Relaxed structures: F-43m GaP(110) on Fm-3m ThO2(110)

1 cell of GaP(110) on 1 of ThO2(110), with [1-10] along [1-10]; the film is strained by +2.9% and +2.9% in the plane and −1.2% along its normal. The learned potential PET-MAD placed the film on the substrate, for up to three pairs of terminations. DFT then relaxed up to 6 Å on each side of the interface, with the rest of the substrate held and the rest of the film rigid, and the same atoms of each slab alone.

The strained slab of F-43m GaP(110) alone (10 Ga and 10 P atoms), relaxed in r2SCAN+rVV10:
20
Lattice="3.9524 0 0 0 5.5896 0 0 0 30.72" pbc="T T F"
P 3.947 3.553 6.667
Ga 1.97 2.432 7.247
P 1.974 0.62 8.725
Ga 3.951 4.849 8.661
Ga 1.971 2.063 10.637
P 3.948 3.443 10.607
P 1.968 0.626 12.513
Ga 3.943 4.843 12.513
Ga 1.967 2.048 14.411
P 3.944 3.421 14.411
P 1.968 0.626 16.309
Ga 3.943 4.843 16.308
Ga 1.967 2.048 18.206
P 3.944 3.421 18.207
P 1.971 0.649 20.113
Ga 3.947 4.857 20.083
P 3.95 3.415 21.995
Ga 1.975 2.054 22.059
Ga 3.946 5.226 23.473
P 1.971 0.758 24.053
